Relaxed structures from a DFT study of one Pt atom on free-standing graphene with a six-atom hole (one ring) whose 6 rim atoms each carry one F

They can include metastable forms and reference structures, such as a clean host or a free molecule. Learned potentials proposed many of the starting structures, and made any amorphous part.

A slab (C66F6Pt), relaxed in r2SCAN+rVV10:
73
Lattice="14.7285 0 0 -7.3642 12.7552 0 0 0 14" pbc="T T F"
F 1.487 0.882 5.448
F 13.232 0.862 5.52
F 7.364 11.031 5.784
C 2.539 1.5 5.987
C 12.181 1.49 6.048
C 1.218 5.004 6.137
C -0.008 5.708 6.128
C -0.01 7.126 6.104
C -1.235 7.832 6.129
C 1.216 7.829 6.105
C -1.231 9.244 6.119
C 1.212 9.243 6.104
C -0.008 9.954 6.082
C -0.004 11.376 6.108
C -1.223 12.088 6.148
C 3.698 0.757 6.205
C 2.463 2.873 6.206
C 12.257 2.87 6.25
C 1.221 3.591 6.244
C -1.235 5.003 6.164
C -2.467 5.707 6.22
C 2.451 5.708 6.176
C -2.468 7.125 6.212
C 2.447 7.119 6.163
C -2.456 9.955 6.198
C 2.438 9.951 6.177
C -2.446 11.369 6.172
C 2.436 11.364 6.181
C 1.216 12.085 6.161
C 6.141 0.745 6.258
C 8.58 0.744 6.282
C 11.024 0.751 6.268
C 4.917 1.465 6.287
C 7.361 1.455 6.307
C 9.804 1.461 6.335
C 4.912 2.879 6.317
C -1.232 3.59 6.272
C 3.687 3.581 6.305
C 11.034 3.578 6.346
C 3.677 5.001 6.297
C 11.041 4.999 6.341
C -3.685 7.83 6.343
C 3.67 7.825 6.271
C 3.657 9.243 6.287
C -3.676 9.254 6.342
C -3.656 12.082 6.293
C 3.652 12.072 6.334
C 7.361 2.877 6.363
C 9.808 2.874 6.357
C 6.139 3.589 6.362
C 8.581 3.584 6.386
C 6.134 5 6.404
C 8.585 4.998 6.434
C 4.899 5.705 6.372
C 9.817 5.703 6.422
C 4.893 7.119 6.396
C 0 2.974 6.498
C 7.36 5.707 6.451
C 7.365 7.123 6.529
C 9.819 7.118 6.475
C 6.118 7.825 6.523
C 4.865 9.948 6.511
C 8.594 7.809 6.617
C 6.092 9.228 6.597
C 7.344 9.941 6.59
C -4.874 9.971 6.583
C 4.775 11.336 6.676
C -4.784 11.358 6.665
C 8.606 9.245 6.782
F 0.01 1.783 7.097
F -5.762 12.058 7.242
F 5.766 11.982 7.293
Pt 7.675 9.892 8.552

A slab (C66F6Pt), relaxed in r2SCAN+rVV10:
73
Lattice="14.7285 0 0 -7.3642 12.7552 0 0 0 14" pbc="T T F"
F 7.435 11.581 5.137
F 13.23 0.876 6.129
F 1.422 0.942 6.186
C 2.549 1.499 6.713
C 12.182 1.463 6.718
C 3.672 0.697 6.809
C -1.209 7.778 6.845
C -1.211 9.192 6.816
C -2.445 9.894 6.81
C 0.008 9.903 6.823
C -4.91 11.223 6.804
C -2.483 11.31 6.801
C -3.741 12.005 6.765
C 11.029 0.71 6.935
C -1.209 4.952 6.91
C 1.241 4.968 6.944
C -2.443 5.644 6.934
C 0.015 5.665 6.905
C -2.434 7.053 6.896
C 0.018 7.082 6.867
C 2.48 7.085 6.947
C -3.657 7.744 6.943
C 1.244 7.789 6.88
C -3.645 9.157 6.874
C 1.238 9.2 6.864
C -4.864 9.839 6.911
C 2.467 9.91 6.921
C -0.015 11.324 6.85
C 2.439 11.322 6.905
C -1.25 12.026 6.863
C 1.208 12.034 6.9
C 6.125 0.685 6.971
C 8.576 0.69 7.013
C 4.899 1.399 6.98
C 7.351 1.394 7.045
C 9.804 1.408 7.046
C 12.267 2.825 6.973
C 2.476 2.85 6.995
C -1.217 3.543 7.016
C 2.477 5.672 6.978
C 3.706 7.792 7.023
C 3.701 9.211 7.013
Pt 7.94 11.755 7
C 3.656 12.035 6.997
C 4.911 2.817 7.072
C 7.359 2.816 7.111
C 9.813 2.818 7.084
C 3.702 3.548 7.088
C 6.14 3.526 7.128
C 8.585 3.524 7.123
C 11.042 3.522 7.078
C 1.233 3.558 7.056
C 8.595 4.934 7.146
C 11.06 4.936 7.054
C 3.701 4.969 7.092
C 9.836 5.633 7.095
C 4.927 5.674 7.143
C 9.848 7.038 7.05
C 4.936 7.094 7.131
C 8.619 7.734 7.121
C 8.637 9.13 7.088
C 6.146 4.943 7.17
C 7.372 5.643 7.177
C 7.381 7.063 7.184
C 6.174 7.804 7.194
C 6.2 9.241 7.232
C 4.923 9.923 7.185
C 7.462 9.862 7.196
C 0.004 2.936 7.273
C 4.79 11.295 7.281
F 5.835 11.994 7.81
F -0.012 1.736 7.864
F -6.388 12.109 8.863

A slab (C66F6Pt), relaxed in r2SCAN+rVV10:
73
Lattice="14.7285 0 0 -7.3642 12.7552 0 0 0 14" pbc="T T F"
F 12.046 1.674 5.236
F 7.552 10.997 6.264
F 1.509 0.87 6.371
Pt 6.251 12.702 6.623
C 12.24 1.371 6.678
C 7.436 9.774 6.869
C 2.557 1.475 6.969
C 6.161 9.205 6.986
C 4.953 9.942 7.003
C 10.979 0.688 7.059
C 1.254 4.983 7.126
C 0.026 5.674 7.142
C 2.486 5.685 7.134
C 0.031 7.092 7.118
C 2.489 7.098 7.098
C -1.201 7.792 7.129
C 1.255 7.798 7.097
C 3.721 7.81 7.09
C -1.2 9.204 7.139
C 1.256 9.217 7.121
C 3.734 9.241 7.06
C 0.02 9.919 7.141
C 2.472 9.931 7.133
C 3.698 0.709 7.206
C 8.573 0.704 7.234
C 9.788 1.415 7.169
C 2.489 2.842 7.192
C 9.827 2.821 7.205
C 12.31 2.802 7.195
C 11.095 3.507 7.231
C 1.252 3.567 7.23
C -1.201 4.959 7.191
C 3.71 4.969 7.239
C -2.429 5.655 7.194
C 4.934 5.669 7.245
C -2.427 7.077 7.156
C 4.936 7.091 7.165
C 7.391 7.071 7.242
C -3.649 7.776 7.179
C 6.167 7.785 7.15
C -3.644 9.194 7.158
C 8.628 9.171 7.175
C -4.866 9.9 7.249
C -2.428 9.909 7.156
C -2.44 11.325 7.171
C -0.002 11.332 7.17
C 2.432 11.339 7.178
C -1.223 12.044 7.193
C 1.211 12.046 7.193
C 3.622 12.079 7.157
C 6.138 0.701 7.285
C 4.92 1.419 7.302
C 7.358 1.415 7.289
C 4.93 2.836 7.303
C 7.378 2.829 7.299
C -1.21 3.536 7.295
C 6.157 3.542 7.305
C 8.614 3.531 7.277
C 3.713 3.55 7.286
C 8.615 4.949 7.302
C 11.083 4.935 7.263
C 6.158 4.955 7.286
C 9.854 5.645 7.291
C 7.393 5.654 7.286
C 9.853 7.058 7.273
C 8.623 7.756 7.275
C 4.935 11.418 7.321
C -3.662 12.033 7.257
C 0.047 2.948 7.494
C -4.807 11.267 7.48
F -5.864 11.871 8.032
F 0.088 1.746 8.088
F 5.164 11.4 8.764

A slab (C66F6Pt), relaxed in r2SCAN+rVV10:
73
Lattice="14.7285 0 0 -7.3642 12.7552 0 0 0 14" pbc="T T F"
F 7.197 10.421 5.172
F 13.217 0.757 5.896
F 1.487 0.864 5.866
C 12.181 1.42 6.408
C 2.534 1.454 6.44
C -1.215 4.941 6.414
C -2.446 5.635 6.418
C 0.011 5.653 6.433
C -2.435 7.046 6.388
C 0.013 7.069 6.431
C -3.66 7.741 6.417
C -1.213 7.77 6.4
C -3.643 9.151 6.432
C 12.266 2.809 6.538
C -1.224 3.534 6.537
C 11.057 4.931 6.547
C 1.237 4.954 6.502
C 9.844 7.043 6.52
C 1.237 7.777 6.508
C 8.646 9.146 6.539
C -1.216 9.187 6.452
C -4.86 9.829 6.548
C -2.443 9.885 6.48
C 0.005 9.9 6.517
C 7.429 10.001 6.549
C 2.471 2.826 6.643
C 1.232 3.544 6.618
C 11.042 3.517 6.622
C 9.832 5.636 6.588
C 2.468 5.661 6.583
C 2.465 7.072 6.58
C 8.615 7.755 6.577
C 1.229 9.193 6.552
C -2.486 11.307 6.581
C -0.015 11.319 6.592
C -1.251 12.023 6.635
C 3.669 0.681 6.679
C 11.027 0.7 6.693
C 9.812 2.818 6.703
C 8.585 3.53 6.731
C 8.596 4.943 6.685
C 3.692 4.956 6.726
C 7.368 5.663 6.727
C 7.377 7.074 6.69
C 3.693 7.784 6.694
C 3.683 9.197 6.741
C 2.455 9.9 6.658
C 2.437 11.312 6.665
C -3.734 11.996 6.687
C 1.21 12.027 6.654
C 6.122 0.682 6.757
C 8.576 0.69 6.753
C 4.896 1.395 6.783
C 7.352 1.397 6.782
C 9.803 1.407 6.757
C 4.908 2.818 6.797
C 7.36 2.821 6.789
C -0.003 2.928 6.82
C 3.694 3.535 6.761
C 6.136 3.533 6.801
C 6.14 4.949 6.788
C 4.916 5.668 6.775
C 4.92 7.089 6.774
C 6.153 7.819 6.789
C 3.66 12.022 6.795
C 6.162 9.227 6.853
C 4.915 9.9 6.927
C -4.918 11.213 6.851
C 4.786 11.287 7.113
F -0.037 1.763 7.434
Pt -6.61 11.556 7.645
F 5.779 11.951 7.753
F 1.395 0.267 8.828
